Relaxed structures: P4/nmm Bi2OS2(001) on F-43m GaSb(100)

5 cells of Bi2OS2(001) on 4 of GaSb(100), with [2-10] along [01-1]; the film is strained by −2.2% and −2.2% in the plane and +2.1% along its normal. The learned potential PET-MAD placed the film on the substrate, for up to three pairs of terminations. DFT then relaxed up to 6 Å on each side of the interface, with the rest of the substrate held and the rest of the film rigid, and the same atoms of each slab alone.

The interface (40 Bi, 32 Ga, 20 O, 40 S and 32 Sb atoms), relaxed in r2SCAN+rVV10:
164
Lattice="0 8.6404 0 -8.6404 0 0 0 0 64" pbc="T T F"
Ga -8.632 -0.001 6.911
Ga -4.312 4.32 6.911
Sb -6.141 0 7.027
Sb -2.484 0.003 7.031
Sb -6.805 4.323 7.031
Sb -1.821 4.32 7.027
Ga -6.482 2.159 8.634
Ga -2.161 2.16 8.637
Ga -6.481 6.48 8.637
Ga -2.162 6.48 8.634
Sb -4.321 2.171 10.208
Sb 0 2.151 10.208
Sb -4.32 6.472 10.208
Sb -0.001 6.491 10.208
Ga -4.32 0 11.727
Ga 0 0 11.727
Ga -4.32 4.32 11.727
Ga 0 4.32 11.727
Sb -6.48 0 13.254
Sb -2.16 0 13.254
Sb -6.48 4.32 13.254
Sb -2.16 4.32 13.254
Ga -6.48 2.16 14.782
Ga -2.16 2.16 14.782
Ga -6.48 6.48 14.782
Ga -2.16 6.48 14.782
Sb -4.32 2.16 16.309
Sb 0 2.16 16.309
Sb -4.32 6.48 16.309
Sb 0 6.48 16.309
Ga -4.32 0 17.837
Ga 0 0 17.837
Ga -4.32 4.32 17.837
Ga 0 4.32 17.837
Sb -6.48 0 19.364
Sb -2.16 0 19.364
Sb -6.48 4.32 19.364
Sb -2.16 4.32 19.364
Ga -6.48 2.16 20.891
Ga -2.16 2.16 20.891
Ga -6.48 6.48 20.891
Ga -2.16 6.48 20.891
Sb -4.32 2.16 22.419
Sb 0 2.16 22.419
Sb -4.32 6.48 22.419
Sb 0 6.48 22.419
Ga -4.32 0 23.946
Ga 0 0 23.946
Ga -4.32 4.32 23.946
Ga 0 4.32 23.946
Sb -6.493 4.331 25.459
Sb -2.138 4.34 25.491
Sb -6.467 8.633 25.459
Sb -2.181 8.619 25.491
Ga -6.474 2.162 26.983
Ga -2.154 2.16 26.999
Ga -6.478 6.483 27.015
Ga -2.159 6.479 27.083
Sb -8.631 1.703 28.557
Sb -4.315 2.621 28.556
Sb -4.356 6.222 28.675
Sb -8.603 6.741 28.673
Ga -8.286 4.192 29.149
Ga -4.653 0.133 29.154
S -5.576 0.407 31.508
S -7.315 3.919 31.488
S -2.126 2.166 31.801
Bi -8.208 1.293 32.048
Bi -4.68 3.037 32.049
Bi -6.442 6.482 32.067
Bi -1.313 4.785 32.168
Bi -2.928 8.186 32.166
S -3.856 5.608 32.383
S -0.387 7.361 32.396
S -8.131 1.371 34.577
S -4.752 2.959 34.578
S -1.209 4.705 34.641
S -6.441 6.482 34.579
S -3.034 8.263 34.638
Bi -5.577 0.436 35.993
Bi -2.121 2.164 35.993
Bi -7.306 3.892 35.993
Bi -3.849 5.62 35.993
Bi -0.393 7.348 35.993
O -1.259 0.435 37.277
O -3.849 1.299 37.278
O -6.443 2.163 37.277
O -0.393 3.027 37.278
O -2.987 3.892 37.277
O -5.577 4.756 37.278
O -8.171 5.62 37.277
O -2.121 6.484 37.278
O -4.715 7.348 37.277
O -7.305 8.212 37.278
Bi -8.167 1.3 38.561
Bi -4.71 3.028 38.561
Bi -1.254 4.756 38.561
Bi -6.439 6.484 38.561
Bi -2.982 8.212 38.561
S -5.578 0.435 39.96
S -2.122 2.163 39.96
S -7.306 3.891 39.96
S -3.85 5.619 39.96
S -0.394 7.347 39.96
Bi -5.577 0.438 42.474
Bi -2.121 2.166 42.474
Bi -7.305 3.895 42.474
Bi -3.849 5.622 42.474
Bi -0.393 7.351 42.474
S -8.167 1.303 42.931
S -4.711 3.031 42.931
S -1.254 4.759 42.931
S -6.439 6.487 42.931
S -2.983 8.215 42.931
S -5.576 0.437 45.835
S -2.12 2.165 45.835
S -7.304 3.893 45.835
S -3.848 5.621 45.835
S -0.392 7.349 45.835
Bi -8.171 1.298 46.295
Bi -4.715 3.026 46.295
Bi -1.259 4.754 46.295
Bi -6.443 6.482 46.295
Bi -2.987 8.21 46.295
S -8.17 1.3 48.809
S -4.713 3.028 48.809
S -1.257 4.756 48.809
S -6.441 6.484 48.809
S -2.985 8.212 48.809
Bi -5.577 0.436 50.207
Bi -2.121 2.164 50.207
Bi -7.306 3.892 50.207
Bi -3.849 5.62 50.207
Bi -0.393 7.348 50.207
O -1.259 0.435 51.492
O -3.849 1.299 51.492
O -6.443 2.163 51.492
O -0.393 3.027 51.492
O -2.987 3.892 51.492
O -5.577 4.756 51.492
O -8.171 5.62 51.492
O -2.121 6.484 51.492
O -4.715 7.348 51.492
O -7.305 8.212 51.492
Bi -8.167 1.3 52.775
Bi -4.71 3.028 52.775
Bi -1.254 4.756 52.775
Bi -6.439 6.484 52.775
Bi -2.982 8.212 52.775
S -5.576 0.436 54.157
S -2.12 2.164 54.157
S -7.304 3.892 54.157
S -3.848 5.62 54.157
S -0.392 7.348 54.157
Bi -5.581 0.441 56.656
Bi -2.125 2.169 56.656
Bi -7.309 3.897 56.656
Bi -3.853 5.625 56.656
Bi -0.397 7.353 56.656
S -8.163 1.306 57.112
S -4.707 3.034 57.112
S -1.251 4.762 57.112
S -6.435 6.491 57.112
S -2.979 8.219 57.112

The strained slab of P4/nmm Bi2OS2(001) alone (40 Bi, 20 O and 40 S atoms), relaxed in r2SCAN+rVV10:
100
Lattice="0 8.6404 0 -8.6404 0 0 0 0 40.32" pbc="T T F"
S -5.564 0.44 7.438
S -2.108 2.168 7.438
S -7.292 3.896 7.438
S -3.836 5.624 7.438
S -0.38 7.352 7.438
Bi -8.159 1.303 7.886
Bi -4.703 3.031 7.886
Bi -1.247 4.759 7.886
Bi -6.431 6.487 7.886
Bi -2.975 8.215 7.886
S -8.16 1.3 10.38
S -4.704 3.028 10.38
S -1.247 4.756 10.38
S -6.432 6.485 10.38
S -2.975 8.213 10.38
Bi -5.568 0.436 11.769
Bi -2.112 2.164 11.769
Bi -7.296 3.892 11.769
Bi -3.84 5.62 11.769
Bi -0.384 7.348 11.769
O -1.249 0.435 13.054
O -3.84 1.299 13.055
O -6.433 2.163 13.054
O -0.383 3.027 13.055
O -2.977 3.892 13.054
O -5.568 4.755 13.055
O -8.161 5.62 13.054
O -2.111 6.484 13.055
O -4.705 7.348 13.054
O -7.296 8.212 13.055
Bi -8.157 1.3 14.337
Bi -4.701 3.028 14.337
Bi -1.245 4.756 14.337
Bi -6.429 6.484 14.337
Bi -2.973 8.212 14.337
S -5.568 0.435 15.737
S -2.112 2.163 15.737
S -7.296 3.891 15.737
S -3.84 5.619 15.737
S -0.384 7.347 15.737
Bi -5.567 0.438 18.25
Bi -2.111 2.166 18.25
Bi -7.295 3.894 18.25
Bi -3.839 5.622 18.25
Bi -0.383 7.351 18.25
S -8.157 1.303 18.708
S -4.701 3.031 18.708
S -1.245 4.759 18.708
S -6.429 6.487 18.708
S -2.973 8.215 18.708
S -5.566 0.437 21.612
S -2.11 2.165 21.612
S -7.294 3.893 21.612
S -3.838 5.621 21.612
S -0.382 7.349 21.612
Bi -8.161 1.298 22.072
Bi -4.705 3.026 22.072
Bi -1.249 4.754 22.072
Bi -6.433 6.482 22.072
Bi -2.977 8.21 22.072
S -8.16 1.3 24.585
S -4.704 3.028 24.585
S -1.248 4.756 24.585
S -6.432 6.484 24.585
S -2.976 8.212 24.585
Bi -5.568 0.436 25.984
Bi -2.112 2.164 25.984
Bi -7.296 3.892 25.984
Bi -3.84 5.62 25.984
Bi -0.384 7.348 25.984
O -1.249 0.435 27.268
O -3.84 1.299 27.269
O -6.433 2.163 27.268
O -0.383 3.027 27.269
O -2.977 3.892 27.268
O -5.568 4.755 27.269
O -8.161 5.62 27.268
O -2.111 6.484 27.269
O -4.705 7.348 27.268
O -7.296 8.212 27.269
Bi -8.157 1.3 28.552
Bi -4.701 3.028 28.552
Bi -1.245 4.756 28.552
Bi -6.429 6.484 28.552
Bi -2.973 8.212 28.552
S -5.566 0.436 29.934
S -2.11 2.164 29.934
S -7.295 3.892 29.934
S -3.838 5.62 29.934
S -0.382 7.348 29.934
Bi -5.572 0.441 32.432
Bi -2.115 2.169 32.432
Bi -7.3 3.897 32.432
Bi -3.844 5.625 32.432
Bi -0.387 7.353 32.432
S -8.153 1.306 32.889
S -4.697 3.034 32.889
S -1.241 4.762 32.889
S -6.425 6.49 32.889
S -2.969 8.219 32.889

The interface (40 Bi, 32 Ga, 20 O, 40 S and 32 Sb atoms), relaxed in r2SCAN+rVV10:
164
Lattice="0 8.6404 0 -8.6404 0 0 0 0 67.2" pbc="T T F"
Sb -2.249 0.001 7.29
Sb -6.569 4.321 7.29
Ga -2.153 1.584 9.278
Ga -6.476 2.728 9.275
Ga -6.473 5.904 9.278
Ga -2.156 7.048 9.275
Sb -8.637 2.159 10.699
Sb -4.316 2.17 10.695
Sb -8.636 6.491 10.695
Sb -4.317 6.479 10.699
Ga -4.343 0.006 12.239
Ga -0.023 4.326 12.239
Ga -8.618 0.004 12.25
Ga -4.298 4.324 12.25
Sb -6.48 0 13.779
Sb -2.16 0 13.779
Sb -6.48 4.32 13.779
Sb -2.16 4.32 13.779
Ga -6.48 2.16 15.306
Ga -2.16 2.16 15.306
Ga -6.48 6.48 15.306
Ga -2.16 6.48 15.306
Sb -4.32 2.16 16.834
Sb 0 2.16 16.834
Sb -4.32 6.48 16.834
Sb 0 6.48 16.834
Ga -4.32 0 18.361
Ga 0 0 18.361
Ga -4.32 4.32 18.361
Ga 0 4.32 18.361
Sb -6.48 0 19.889
Sb -2.16 0 19.889
Sb -6.48 4.32 19.889
Sb -2.16 4.32 19.889
Ga -6.48 2.16 21.416
Ga -2.16 2.16 21.416
Ga -6.48 6.48 21.416
Ga -2.16 6.48 21.416
Sb -4.32 2.16 22.943
Sb 0 2.16 22.943
Sb -4.32 6.48 22.943
Sb 0 6.48 22.943
Ga -4.32 0 24.471
Ga 0 0 24.471
Ga -4.32 4.32 24.471
Ga 0 4.32 24.471
Sb -6.48 0 25.998
Sb -2.16 0 25.998
Sb -6.48 4.32 25.998
Sb -2.16 4.32 25.998
Ga -6.351 2.17 27.516
Ga -2.288 2.172 27.451
Ga -6.484 6.428 27.615
Ga -2.316 6.494 27.564
Sb -0.037 2.096 28.788
Sb -4.249 2.528 29.144
Sb -0.186 6.08 29.116
Sb -4.383 6.405 29.276
Ga -8.28 8.451 29.968
Ga -4.965 0.22 30.088
Ga -8.186 2.941 31.236
Ga -4.104 4.406 31.364
Sb -1.21 4.961 31.642
Sb -6.828 0.68 31.934
S -2.282 3.711 34.543
S -4.036 7.194 34.512
S -7.471 5.457 34.638
S -0.595 0.272 34.652
S -5.756 2.016 34.883
Bi -4.909 4.593 35.026
Bi -1.454 6.317 35.024
Bi -3.182 1.11 35.076
Bi -8.359 2.858 35.091
Bi -6.639 8.016 35.101
S -4.907 4.611 37.539
S -1.477 6.301 37.541
S -3.187 1.114 37.562
S -8.41 2.854 37.576
S -6.653 8.024 37.609
Bi -0.609 0.259 38.955
Bi -5.793 1.987 38.955
Bi -2.337 3.715 38.955
Bi -7.521 5.444 38.955
Bi -4.065 7.172 38.955
O -4.93 0.259 40.24
O -7.521 1.123 40.24
O -1.474 1.987 40.24
O -4.065 2.851 40.24
O -6.658 3.715 40.24
O -0.608 4.579 40.24
O -3.202 5.443 40.24
O -5.793 6.307 40.24
O -8.386 7.171 40.24
O -2.337 8.035 40.24
Bi -3.198 1.123 41.523
Bi -8.382 2.851 41.523
Bi -4.926 4.579 41.523
Bi -1.47 6.308 41.523
Bi -6.654 8.036 41.523
S -0.609 0.258 42.923
S -5.793 1.986 42.923
S -2.337 3.714 42.923
S -7.521 5.442 42.923
S -4.065 7.171 42.923
Bi -0.608 0.262 45.436
Bi -5.792 1.99 45.436
Bi -2.336 3.718 45.436
Bi -7.52 5.446 45.436
Bi -4.064 7.174 45.436
S -3.198 1.126 45.894
S -8.382 2.855 45.894
S -4.926 4.583 45.894
S -1.47 6.311 45.894
S -6.654 8.039 45.894
S -0.607 0.26 48.798
S -5.791 1.988 48.798
S -2.335 3.717 48.798
S -7.519 5.445 48.798
S -4.063 7.173 48.798
Bi -3.202 1.121 49.258
Bi -8.386 2.849 49.258
Bi -4.93 4.578 49.258
Bi -1.474 6.306 49.258
Bi -6.658 8.034 49.258
S -3.201 1.123 51.771
S -8.385 2.851 51.771
S -4.929 4.579 51.771
S -1.473 6.307 51.771
S -6.657 8.035 51.771
Bi -0.609 0.259 53.17
Bi -5.793 1.987 53.17
Bi -2.337 3.715 53.17
Bi -7.521 5.444 53.17
Bi -4.065 7.172 53.17
O -4.93 0.259 54.454
O -7.521 1.123 54.455
O -1.474 1.987 54.454
O -4.065 2.851 54.455
O -6.658 3.715 54.454
O -0.608 4.579 54.455
O -3.202 5.443 54.454
O -5.793 6.307 54.455
O -8.386 7.171 54.454
O -2.337 8.035 54.455
Bi -3.198 1.123 55.738
Bi -8.382 2.851 55.738
Bi -4.926 4.579 55.738
Bi -1.47 6.308 55.738
Bi -6.654 8.036 55.738
S -0.607 0.259 57.119
S -5.792 1.988 57.119
S -2.335 3.716 57.119
S -7.52 5.444 57.119
S -4.064 7.172 57.119
Bi -0.612 0.264 59.618
Bi -5.797 1.992 59.618
Bi -2.341 3.72 59.618
Bi -7.525 5.448 59.618
Bi -4.069 7.176 59.618
S -3.194 1.13 60.075
S -8.379 2.858 60.075
S -4.922 4.586 60.075
S -1.466 6.314 60.075
S -6.65 8.042 60.075
